Relaxed structures from a DFT study of the CsCl-type RuAl(110) / MnP-type NiSi(010) junction

They can include metastable forms and reference structures, such as a clean host or a free molecule. Learned potentials proposed many of the starting structures, and made any amorphous part.

One of the parted halves (56 Ni and 56 Si atoms), relaxed in r2SCAN with the first 48 atoms held:
112
Lattice="10.0577 0 0 -4.804 11.294 0 0 0 34" pbc="T T F"
Ni 0.007 0.289 23.938
Ni 5.036 0.289 23.938
Ni 2.538 0.959 23.938
Ni 7.567 0.959 23.938
Si 0.91 2.507 23.938
Si 5.939 2.507 23.938
Si -1.558 4.393 23.938
Si 3.471 4.393 23.938
Ni 0.119 5.936 23.938
Ni 5.148 5.936 23.938
Ni -2.378 6.606 23.938
Ni 2.651 6.606 23.938
Si 1.023 8.154 23.938
Si 6.052 8.154 23.938
Si -1.446 10.04 23.938
Si 3.583 10.04 23.938
Si 4.126 1.572 25.616
Si 9.155 1.572 25.616
Ni 2.499 3.12 25.616
Ni 7.527 3.12 25.616
Ni 0.001 3.79 25.616
Ni 5.03 3.79 25.616
Si 1.679 5.333 25.616
Si 6.707 5.333 25.616
Si -0.79 7.219 25.616
Si 4.239 7.219 25.616
Ni -2.418 8.767 25.616
Ni 2.611 8.767 25.616
Ni 0.113 9.437 25.616
Ni 5.142 9.437 25.616
Si -3.238 10.98 25.616
Si 1.791 10.98 25.616
Ni 0.007 0.289 27.294
Ni 5.036 0.289 27.294
Ni 2.538 0.959 27.294
Ni 7.567 0.959 27.294
Si 0.91 2.507 27.294
Si 5.939 2.507 27.294
Si -1.558 4.393 27.294
Si 3.471 4.393 27.294
Ni 0.119 5.936 27.294
Ni 5.148 5.936 27.294
Ni -2.378 6.606 27.294
Ni 2.651 6.606 27.294
Si 1.023 8.154 27.294
Si 6.052 8.154 27.294
Si -1.446 10.04 27.294
Si 3.583 10.04 27.294
Si 0.867 2.432 17.288
Si 5.893 2.433 17.285
Si -1.569 4.474 17.296
Si 3.462 4.473 17.296
Si 0.985 8.056 17.29
Si 6.016 8.058 17.288
Si -1.457 10.143 17.298
Si 3.573 10.145 17.3
Ni 0.034 0.312 17.385
Ni 5.062 0.312 17.384
Ni 2.557 0.966 17.405
Ni 7.584 0.967 17.405
Ni 0.147 5.939 17.387
Ni 5.177 5.942 17.385
Ni -2.356 6.594 17.403
Ni 2.673 6.592 17.403
Si 4.113 1.581 18.93
Si 9.141 1.581 18.93
Ni 2.497 3.136 18.915
Ni 7.524 3.137 18.913
Ni 0.002 3.78 18.929
Ni 5.031 3.78 18.93
Si 1.665 5.328 18.93
Si 6.693 5.329 18.93
Si -0.805 7.223 18.924
Si 4.225 7.223 18.923
Ni -2.418 8.784 18.903
Ni 2.611 8.784 18.901
Ni 0.115 9.425 18.913
Ni 5.145 9.425 18.914
Si -3.254 10.98 18.925
Si 1.773 10.98 18.924
Ni 0.007 0.287 20.623
Ni 5.036 0.287 20.624
Ni 2.54 0.959 20.626
Ni 7.568 0.959 20.625
Si 0.909 2.496 20.582
Si 5.937 2.497 20.583
Si -1.564 4.401 20.578
Si 3.466 4.401 20.578
Ni 0.119 5.937 20.624
Ni 5.148 5.937 20.624
Ni -2.376 6.609 20.625
Ni 2.653 6.609 20.624
Si 1.022 8.148 20.576
Si 6.05 8.147 20.577
Si -1.449 10.044 20.573
Si 3.579 10.044 20.572
Si 4.128 1.585 22.277
Si 9.157 1.585 22.277
Ni 2.489 3.123 22.262
Ni 7.518 3.123 22.263
Ni -0.008 3.787 22.26
Ni 5.021 3.787 22.261
Si 1.68 5.323 22.276
Si 6.709 5.322 22.276
Si -0.787 7.233 22.276
Si 4.241 7.234 22.277
Ni -2.427 8.77 22.26
Ni 2.602 8.77 22.26
Ni 0.104 9.434 22.259
Ni 5.133 9.434 22.259
Si -3.236 10.968 22.276
Si 1.793 10.968 22.276
